Relaxed structures from a DFT study of gaseous GeEt4; name: tetraethylgermane

They can include metastable forms and fragments. An ion may have rearranged or come apart. Learned potentials proposed many of the starting structures.

The neutral form of GeEt4 (8 C, 1 Ge and 20 H atoms, singlet), relaxed in ωB97X-D3(BJ):
29
pbc="F F F"
Ge 0 0 0
C 0.705 1.483 2.415
C 1.091 0.239 1.611
H -0.346 1.438 2.746
H 0.813 2.4 1.812
H 1.328 1.608 3.316
H 0.994 -0.668 2.232
H 2.151 0.286 1.308
C -2.181 -1.256 1.48
C -1.891 -0.115 0.502
H -1.611 -1.138 2.416
H -3.248 -1.313 1.751
H -1.899 -2.233 1.053
H -2.487 -0.233 -0.419
H -2.193 0.853 0.936
C 1.704 1.668 -1.686
C 0.258 1.526 -1.203
H 2.033 0.771 -2.236
H 1.836 2.532 -2.359
H 2.399 1.802 -0.841
H -0.067 2.44 -0.677
H -0.427 1.41 -2.06
C -0.228 -1.896 -2.209
C 0.543 -1.649 -0.91
H -1.313 -1.97 -2.024
H -0.079 -1.073 -2.927
H 0.083 -2.828 -2.709
H 0.405 -2.491 -0.211
H 1.627 -1.594 -1.108

The cation of GeEt4 (8 C, 1 Ge and 20 H atoms, charge +1, doublet), relaxed in ωB97X-D3(BJ):
29
pbc="F F F"
Ge -0.117 0.269 0.104
C 0.747 1.517 2.478
C 1.073 0.278 1.626
H -0.291 1.5 2.849
H 0.89 2.454 1.916
H 1.406 1.561 3.358
H 0.937 -0.648 2.205
H 2.117 0.3 1.277
C -2.2 -1.349 1.376
C -1.972 -0.153 0.449
H -1.665 -1.234 2.331
H -3.269 -1.462 1.609
H -1.869 -2.294 0.915
H -2.497 -0.263 -0.512
H -2.371 0.774 0.902
C 1.709 1.625 -1.742
C 0.245 1.544 -1.302
H 2.041 0.698 -2.236
H 1.854 2.444 -2.462
H 2.382 1.813 -0.891
H -0.087 2.508 -0.872
H -0.433 1.346 -2.147
C -0.181 -1.903 -2.103
C 0.606 -1.676 -0.867
H -1.254 -2.051 -1.909
H -0.031 -1.118 -2.859
H 0.191 -2.849 -2.553
H 0.391 -2.293 0.016
H 1.647 -1.336 -0.958
